Relaxed structures from a DFT study of gaseous PhEt; name: ethylbenzene

They can include metastable forms and fragments. An ion may have rearranged or come apart. Learned potentials proposed many of the starting structures.

The neutral form of the molecule with SMILES CCc1ccccc1 (8 C and 10 H atoms, singlet), relaxed in ωB97X-D3(BJ):
18
pbc="F F F"
C -2.07 -0.92 -1.166
C -1.755 -0.175 0.136
C -0.277 0.115 0.287
C 0.279 1.293 -0.229
C 1.65 1.54 -0.136
C 2.49 0.608 0.475
C 1.949 -0.57 0.993
C 0.577 -0.812 0.898
H -3.148 -1.123 -1.26
H -1.754 -0.33 -2.041
H -1.535 -1.882 -1.206
H -2.318 0.772 0.165
H -2.099 -0.772 0.996
H -0.375 2.03 -0.708
H 2.064 2.468 -0.542
H 3.564 0.8 0.55
H 2.598 -1.305 1.477
H 0.159 -1.737 1.309

The cation of the molecule with SMILES CCc1ccccc1 (8 C and 10 H atoms, charge +1, doublet), relaxed in ωB97X-D3(BJ):
18
pbc="F F F"
C -1.958 -0.513 -1.696
C -1.587 -0.561 -0.22
C -0.232 -0.107 0.177
C 0.729 0.379 -0.768
C 1.968 0.783 -0.341
C 2.3 0.72 1.048
C 1.365 0.243 2.003
C 0.127 -0.162 1.58
H -2.984 -0.88 -1.83
H -1.921 0.513 -2.092
H -1.297 -1.151 -2.303
H -2.3 0.027 0.396
H -1.702 -1.584 0.194
H 0.466 0.423 -1.826
H 2.71 1.155 -1.052
H 3.292 1.046 1.377
H 1.639 0.203 3.06
H -0.614 -0.535 2.293

The neutral form of the molecule with SMILES C[CH]c1ccccc1 (8 C and 9 H atoms, doublet), relaxed in ωB97X-D3(BJ):
17
pbc="F F F"
C 2.477 0.087 -1.167
C 1.723 -0.286 0.07
C 0.32 -0.136 0.222
C -0.504 0.394 -0.811
C -1.876 0.531 -0.632
C -2.48 0.148 0.572
C -1.689 -0.377 1.605
C -0.319 -0.517 1.437
H 2.12 -0.476 -2.049
H 3.552 -0.113 -1.057
H 2.358 1.158 -1.411
H 2.279 -0.702 0.917
H -0.052 0.697 -1.758
H -2.487 0.942 -1.441
H -3.56 0.258 0.707
H -2.154 -0.678 2.548
H 0.293 -0.928 2.246

The cation of the molecule with SMILES C[CH]c1ccccc1 (8 C and 9 H atoms, charge +1, singlet), relaxed in ωB97X-D3(BJ):
17
pbc="F F F"
C 2.498 0.119 -1.131
C 1.67 -0.166 0.048
C 0.288 -0.081 0.179
C -0.568 0.327 -0.897
C -1.931 0.392 -0.703
C -2.471 0.056 0.554
C -1.661 -0.348 1.627
C -0.294 -0.417 1.446
H 1.95 0.444 -2.022
H 3.093 -0.784 -1.362
H 3.249 0.881 -0.851
H 2.22 -0.489 0.942
H -0.143 0.585 -1.869
H -2.593 0.702 -1.515
H -3.555 0.11 0.697
H -2.11 -0.604 2.589
H 0.359 -0.728 2.267

The anion of the molecule with SMILES C[CH]c1ccccc1 (8 C and 9 H atoms, charge -1, singlet), relaxed in ωB97X-D3(BJ):
17
pbc="F F F"
C 2.465 0.093 -1.179
C 1.742 -0.296 0.084
C 0.37 -0.15 0.238
C -0.496 0.389 -0.796
C -1.867 0.525 -0.618
C -2.515 0.153 0.573
C -1.699 -0.375 1.602
C -0.334 -0.523 1.454
H 2.114 -0.459 -2.08
H 3.549 -0.105 -1.092
H 2.36 1.171 -1.437
H 2.327 -0.71 0.914
H -0.054 0.699 -1.749
H -2.462 0.941 -1.443
H -3.596 0.265 0.699
H -2.161 -0.68 2.551
H 0.257 -0.938 2.281
